Relaxed point defects in YHf6Pt7Ge7 (R3)

Each is one defect in a periodic cell, named by the atoms that it adds and removes. Nearby atoms may have rearranged, and its site needn't be the most stable one. Unless it was free, the lattice is the bulk crystal's, which may come from another functional.

One Hf vacancy (Ge21Hf17Pt21Y3), relaxed in r2SCAN:
62
Lattice="11.5561 0 0 -17.3342 -10.0079 0 -17.3342 -10.0079 -10.7044" pbc="T T T"
Hf -26.465 -17.121 -10.698
Hf -22.301 -15.788 -10.691
Hf -18.155 -14.326 -10.664
Hf -13.984 -12.808 -10.699
Hf -9.934 -11.445 -10.669
Ge -10.689 -9.071 -8.951
Ge -23.927 -17.634 -8.914
Ge -19.837 -16.162 -8.946
Ge -15.664 -14.747 -8.921
Ge -23.105 -13.362 -8.876
Ge -19.007 -11.889 -8.908
Ge -14.893 -10.544 -8.907
Pt -13.289 -8.657 -8.329
Pt -26.325 -17.179 -8.062
Pt -22.283 -15.73 -8.024
Pt -18.185 -14.201 -8.038
Pt -14.028 -12.872 -8.029
Pt -9.912 -11.438 -8.012
Pt -17.337 -10.013 -7.917
Y -28.921 -16.714 -7.203
Hf -12.399 -10.925 -7.215
Hf -4.099 -8.112 -7.203
Hf -24.761 -15.258 -7.139
Hf -20.635 -13.817 -7.112
Hf -16.504 -12.39 -7.096
Hf -8.255 -9.535 -7.106
Ge -14.045 -12.853 -5.366
Ge -9.905 -11.425 -5.359
Ge -9.098 -7.18 -5.361
Ge -4.943 -5.746 -5.368
Ge -18.118 -14.294 -5.343
Ge -17.327 -10.005 -5.307
Ge -13.228 -8.556 -5.304
Pt -20.533 -13.858 -4.465
Pt -12.425 -10.847 -4.542
Pt -4.105 -8.112 -4.496
Pt -7.493 -5.318 -4.505
Pt -16.491 -12.37 -4.405
Pt -8.267 -9.537 -4.419
Pt -11.569 -6.688 -4.386
Y -23.119 -13.348 -3.59
Hf -18.989 -11.918 -3.568
Hf -10.751 -9.051 -3.558
Hf -6.605 -7.622 -3.587
Hf -2.47 -6.22 -3.552
Hf 1.66 -4.776 -3.574
Hf -14.829 -10.456 -3.517
Ge -12.315 -10.957 -1.804
Ge -8.283 -9.533 -1.774
Ge -4.127 -8.071 -1.811
Ge -0.004 -6.666 -1.756
Ge -7.455 -5.221 -1.784
Ge -3.31 -3.861 -1.771
Ge 0.779 -2.441 -1.802
Pt -14.615 -10.357 -0.852
Pt -10.81 -9.042 -0.862
Pt -6.687 -7.563 -0.938
Pt -2.453 -6.279 -0.851
Pt 1.653 -4.707 -0.891
Pt -1.724 -1.991 -0.918
Pt -5.75 -3.37 -0.79
Y -17.291 -9.997 0.001
